Relaxed structures: Im-3m Li(110) on P63/mmc PtSn(10-10)

8 cells of Li(110) on 3 of PtSn(10-10), with [001] along [1-21-3]; the film is strained by +2.9% and −3.6% in the plane and +0.5% along its normal. The learned potential PET-MAD placed the film on the substrate, for up to three pairs of terminations. DFT then relaxed up to 6 Å on each side of the interface, with the rest of the substrate held and the rest of the film rigid, and the same atoms of each slab alone.

The interface (Li40Pt24Sn24), relaxed in r2SCAN+rVV10:
88
Lattice="4.1281 5.4663 0 -8.2561 5.4663 0 0 0 38.4" pbc="T T F"
Sn -0.001 1.37 7.293
Sn -4.129 6.836 7.293
Sn -0.001 6.836 7.293
Pt -2.067 2.757 8.349
Pt 2.061 2.757 8.349
Pt -2.067 8.223 8.349
Pt -6.196 5.452 8.353
Pt -2.068 5.452 8.353
Pt 2.06 5.452 8.353
Sn -4.129 4.101 9.486
Sn -0.001 4.101 9.486
Sn -4.129 9.567 9.486
Sn -2.062 1.369 10.685
Sn -6.19 6.836 10.685
Sn -2.062 6.836 10.685
Pt -4.129 2.734 11.866
Pt -0.001 2.734 11.866
Pt -4.13 5.465 11.864
Pt -0.002 5.466 11.864
Pt 4.126 5.465 11.864
Pt -4.129 8.2 11.866
Sn -6.192 4.1 13.04
Sn -2.064 4.1 13.04
Sn 2.064 4.1 13.04
Sn 0 1.367 14.231
Sn -4.128 6.833 14.231
Sn 0 6.833 14.231
Pt -2.08 2.723 15.446
Pt 2.063 2.74 15.39
Pt -6.189 5.463 15.401
Pt -2.067 5.46 15.401
Pt 2.08 5.481 15.437
Pt -2.059 8.199 15.408
Sn -4.136 4.116 16.649
Sn 0.003 4.109 16.591
Sn -4.116 9.561 16.628
Sn -2.1 6.798 17.737
Sn -6.107 6.852 17.718
Sn -2.052 1.366 17.859
Pt 0.112 2.733 18.959
Pt -8.116 5.499 18.993
Pt -0.06 5.476 18.993
Pt -4.057 8.188 19.033
Pt -0.121 8.189 19.005
Pt -4.136 5.486 19.089
Sn 2.146 4.219 20.023
Sn -2.077 3.909 20.056
Li -6.138 6.875 20.412
Sn -2.101 9.559 20.375
Li -1.954 6.707 20.5
Li 0.852 6.918 21.064
Li -0.446 1.486 21.157
Li -0.005 4.308 21.616
Li -3.989 4.936 21.635
Li -4.108 7.962 21.652
Li 2.747 4.776 22.55
Li -1.246 8.431 23.282
Li -2.106 3.319 23.431
Li -6.274 5.747 23.482
Li 1.194 3.012 24.067
Li 0.158 5.924 24.143
Li -3.059 6.037 24.136
Li -0.984 0.932 24.449
Li -4.027 8.795 24.434
Li -3.079 2.041 26.564
Li 0.017 2.041 26.564
Li -7.207 4.774 26.564
Li -4.111 4.774 26.564
Li -1.015 4.774 26.564
Li 2.081 4.774 26.564
Li -5.143 7.508 26.564
Li -2.047 7.508 26.564
Li -1.01 0.677 28.988
Li -5.138 3.41 28.988
Li -2.042 3.41 28.988
Li 1.054 3.41 28.988
Li -6.17 6.143 28.988
Li -3.074 6.143 28.988
Li 0.022 6.143 28.988
Li -4.106 8.877 28.988
Li -3.087 2.058 31.357
Li 0.009 2.058 31.357
Li -7.215 4.791 31.357
Li -4.119 4.791 31.357
Li -1.023 4.791 31.357
Li 2.073 4.791 31.357
Li -5.151 7.524 31.357
Li -2.055 7.524 31.357

The strained slab of Im-3m Li(110) alone (Li40), relaxed in r2SCAN+rVV10:
40
Lattice="4.1281 5.4663 0 -8.2561 5.4663 0 0 0 23.04" pbc="T T F"
Li -7.292 4.972 6.713
Li -1.089 4.96 6.746
Li -5.255 7.688 6.711
Li -3.183 2.22 6.754
Li -0.101 2.234 6.768
Li -4.178 4.959 6.786
Li 1.996 4.961 6.787
Li -2.152 7.689 6.776
Li -1.007 0.773 9.135
Li -5.15 3.491 9.136
Li -2.048 3.5 9.112
Li 1.039 3.485 9.127
Li -6.168 6.228 9.101
Li -3.092 6.228 9.139
Li 0.016 6.225 9.127
Li -4.118 8.961 9.086
Li -3.05 2.089 11.536
Li 0.046 2.089 11.536
Li -7.178 4.822 11.536
Li -4.082 4.822 11.536
Li -0.986 4.822 11.536
Li 2.11 4.822 11.536
Li -5.114 7.555 11.536
Li -2.018 7.555 11.536
Li -0.981 0.725 13.96
Li -5.109 3.458 13.96
Li -2.013 3.458 13.96
Li 1.083 3.458 13.96
Li -6.141 6.191 13.96
Li -3.045 6.191 13.96
Li 0.051 6.191 13.96
Li -4.077 8.924 13.96
Li -3.058 2.106 16.329
Li 0.037 2.106 16.329
Li -7.187 4.839 16.329
Li -4.09 4.839 16.329
Li -0.994 4.839 16.329
Li 2.102 4.839 16.329
Li -5.122 7.572 16.329
Li -2.026 7.572 16.329
